Relaxed surfaces of Na3PtAg2Sn3 (P-62m)

Miller indices refer to the conventional cell with roughly a = 7.5 Å, c = 4.2 Å. A slab's termination, or an adsorbate's site, needn't be the most stable one. Unless it was free, the lattice is the bulk crystal's, which may come from another functional.

A (10-10) slab (4 Ag, 6 Na, 2 Pt and 6 Sn atoms), relaxed in RPBE:
18
Lattice="4.2033 0 0 0 7.7685 0 0 0 26.9349" pbc="T T F"
Na 0 5.422 7.456
Ag 2.102 0.076 8.015
Sn 2.102 2.949 8.499
Na 0 0.764 10.147
Pt 0 3.881 10.14
Sn 2.102 5.78 10.121
Sn 2.102 2.895 11.737
Ag 2.102 7.764 12.368
Na 0 5.428 12.811
Na 0 1.543 14.124
Ag 2.102 3.879 14.567
Sn 2.102 6.779 15.198
Sn 2.102 1.896 16.814
Na 0 4.648 16.788
Pt 0 7.766 16.795
Sn 2.102 6.833 18.436
Ag 2.102 3.96 18.92
Na 0 1.538 19.479

A (10-10) slab with H added as an adsorbate (8 Ag, 1 H, 12 Na, 4 Pt and 12 Sn atoms), relaxed in RPBE with the first 18 atoms held:
37
Lattice="-8.4066 0 0 -4.2033 -7.7685 0 0 0 26.9349" pbc="T T F"
Na -8.407 -2.346 6.206
Na -4.203 -2.346 6.206
Ag -10.508 -7.693 6.765
Ag -6.305 -7.693 6.765
Sn -10.508 -4.82 7.249
Sn -6.305 -4.82 7.249
Na -8.407 -7.004 8.897
Na -4.203 -7.004 8.897
Pt -8.407 -3.887 8.89
Pt -4.203 -3.887 8.89
Sn -6.305 -1.989 8.871
Sn -2.102 -1.989 8.871
Sn -10.508 -4.874 10.487
Sn -6.305 -4.874 10.487
Ag -6.305 -0.005 11.118
Ag -2.102 -0.005 11.118
Na -8.407 -2.341 11.561
Na -4.203 -2.341 11.561
Na -8.43 -6.204 12.864
Na -4.18 -6.204 12.864
Ag -6.305 -3.868 13.274
Ag -2.102 -3.866 13.359
Sn -6.305 -0.974 13.936
Sn -2.102 -0.955 13.945
Sn -6.305 -5.85 15.482
Pt -8.422 -7.728 15.564
Pt -4.188 -7.728 15.564
Sn -10.508 -5.845 15.613
Na -8.325 -3.113 15.557
Na -4.285 -3.113 15.557
Sn -2.102 -0.959 17.147
Sn -6.305 -0.992 17.194
Ag -2.102 -3.779 17.596
Ag -6.305 -3.726 17.963
Na -8.266 -6.201 18.313
Na -4.344 -6.201 18.313
H -6.305 -5.102 19.094

A (10-10) slab with H added as an adsorbate (8 Ag, 1 H, 12 Na, 4 Pt and 12 Sn atoms), relaxed in RPBE with the first 18 atoms held:
37
Lattice="-8.4066 0 0 -4.2033 -7.7685 0 0 0 26.9349" pbc="T T F"
Na -8.407 -2.346 6.206
Na -4.203 -2.346 6.206
Ag -10.508 -7.693 6.765
Ag -6.305 -7.693 6.765
Sn -10.508 -4.82 7.249
Sn -6.305 -4.82 7.249
Na -8.407 -7.004 8.897
Na -4.203 -7.004 8.897
Pt -8.407 -3.887 8.89
Pt -4.203 -3.887 8.89
Sn -6.305 -1.989 8.871
Sn -2.102 -1.989 8.871
Sn -10.508 -4.874 10.487
Sn -6.305 -4.874 10.487
Ag -6.305 -0.005 11.118
Ag -2.102 -0.005 11.118
Na -8.407 -2.341 11.561
Na -4.203 -2.341 11.561
Na -8.407 -6.247 12.874
Na -4.203 -6.198 12.89
Ag -10.429 -3.909 13.324
Ag -6.384 -3.909 13.324
Sn -6.345 -1.003 13.928
Sn -2.061 -1.003 13.928
Na -4.203 -3.104 15.301
Pt -8.407 -7.733 15.494
Sn -10.545 -5.865 15.608
Sn -6.268 -5.865 15.608
Pt -8.407 -0.024 15.576
Na -8.407 -3.201 15.811
Sn -6.226 -1.052 17.126
Sn -2.18 -1.052 17.126
Ag -5.744 -3.88 17.785
Ag -2.663 -3.88 17.785
Na -8.407 -6.123 18.123
Na -4.203 -6.599 18.381
H -4.203 -4.338 18.824

A (10-10) slab with CH3 added as an adsorbate (8 Ag, 1 C, 3 H, 12 Na, 4 Pt and 12 Sn atoms), relaxed in RPBE with the first 18 atoms held:
40
Lattice="-8.4066 0 0 -4.2033 -7.7685 0 0 0 26.9349" pbc="T T F"
Na -8.407 -2.346 6.206
Na -4.203 -2.346 6.206
Ag -10.508 -7.693 6.765
Ag -6.305 -7.693 6.765
Sn -10.508 -4.82 7.249
Sn -6.305 -4.82 7.249
Na -8.407 -7.004 8.897
Na -4.203 -7.004 8.897
Pt -8.407 -3.887 8.89
Pt -4.203 -3.887 8.89
Sn -6.305 -1.989 8.871
Sn -2.102 -1.989 8.871
Sn -10.508 -4.874 10.487
Sn -6.305 -4.874 10.487
Ag -6.305 -0.005 11.118
Ag -2.102 -0.005 11.118
Na -8.407 -2.341 11.561
Na -4.203 -2.341 11.561
Na -8.419 -6.241 12.896
Na -4.191 -6.241 12.895
Ag -10.508 -3.896 13.342
Ag -6.305 -3.923 13.338
Sn -2.102 -0.974 13.845
Sn -6.305 -1.023 13.973
Na -8.436 -3.133 15.531
Na -4.174 -3.135 15.532
Sn -10.507 -5.913 15.598
Sn -6.305 -5.907 15.574
Pt -4.164 -0.059 15.597
Pt -0.038 -0.058 15.597
Sn -6.305 -0.971 17.211
Sn -2.102 -1.045 17.275
Ag -6.308 -3.824 17.607
Ag -2.099 -3.867 17.685
Na -8.448 -6.239 18.228
Na -4.159 -6.236 18.228
C -2.106 -0.093 19.401
H -6.307 -6.761 19.516
H -2.991 -0.488 19.923
H -1.225 -0.49 19.929

A (10-10) slab with CH3 added as an adsorbate (8 Ag, 1 C, 3 H, 12 Na, 4 Pt and 12 Sn atoms), relaxed in RPBE with the first 18 atoms held:
40
Lattice="-8.4066 0 0 -4.2033 -7.7685 0 0 0 26.9349" pbc="T T F"
Na -8.407 -2.346 6.206
Na -4.203 -2.346 6.206
Ag -10.508 -7.693 6.765
Ag -6.305 -7.693 6.765
Sn -10.508 -4.82 7.249
Sn -6.305 -4.82 7.249
Na -8.407 -7.004 8.897
Na -4.203 -7.004 8.897
Pt -8.407 -3.887 8.89
Pt -4.203 -3.887 8.89
Sn -6.305 -1.989 8.871
Sn -2.102 -1.989 8.871
Sn -10.508 -4.874 10.487
Sn -6.305 -4.874 10.487
Ag -6.305 -0.005 11.118
Ag -2.102 -0.005 11.118
Na -8.407 -2.341 11.561
Na -4.203 -2.341 11.561
Na -8.392 -6.208 12.871
Na -4.217 -6.208 12.871
Ag -2.101 -3.881 13.279
Ag -6.304 -3.873 13.361
Sn -6.304 -0.965 13.949
Sn -2.101 -0.987 13.927
Sn -10.507 -5.84 15.525
Pt -8.392 -7.741 15.556
Pt -4.216 -7.741 15.556
Sn -6.304 -5.859 15.602
Na -8.492 -3.131 15.562
Na -4.116 -3.131 15.562
Sn -6.304 -0.962 17.145
Sn -2.101 -1.029 17.159
Ag -6.303 -3.782 17.588
Ag -2.099 -3.769 18.037
Na -8.501 -6.179 18.262
Na -4.105 -6.178 18.262
H -10.51 -6.149 19.895
C -10.501 -5.04 19.902
H -9.619 -4.74 20.493
H -2.965 -4.726 20.503

A (10-10) slab (8 Ag, 12 Na, 4 Pt and 12 Sn atoms), relaxed in RPBE with the first 18 atoms held:
36
Lattice="-8.4066 0 0 -4.2033 -7.7685 0 0 0 26.9349" pbc="T T F"
Na -8.407 -2.346 6.206
Na -4.203 -2.346 6.206
Ag -10.508 -7.693 6.765
Ag -6.305 -7.693 6.765
Sn -10.508 -4.82 7.249
Sn -6.305 -4.82 7.249
Na -8.407 -7.004 8.897
Na -4.203 -7.004 8.897
Pt -8.407 -3.887 8.89
Pt -4.203 -3.887 8.89
Sn -6.305 -1.989 8.871
Sn -2.102 -1.989 8.871
Sn -10.508 -4.874 10.487
Sn -6.305 -4.874 10.487
Ag -6.305 -0.005 11.118
Ag -2.102 -0.005 11.118
Na -8.407 -2.341 11.561
Na -4.203 -2.341 11.561
Na -8.407 -6.222 12.874
Na -4.203 -6.222 12.875
Ag -10.508 -3.889 13.318
Ag -6.305 -3.889 13.317
Sn -6.306 -0.993 13.935
Sn -2.101 -0.993 13.935
Na -8.405 -3.114 15.548
Na -4.204 -3.114 15.53
Pt -8.407 -0.005 15.546
Pt -4.203 -0.004 15.542
Sn -10.509 -5.858 15.577
Sn -6.304 -5.859 15.578
Sn -6.302 -0.935 17.212
Sn -2.105 -0.937 17.213
Ag -6.287 -3.802 17.676
Ag -2.12 -3.803 17.671
Na -8.406 -6.217 18.248
Na -4.204 -6.237 18.254
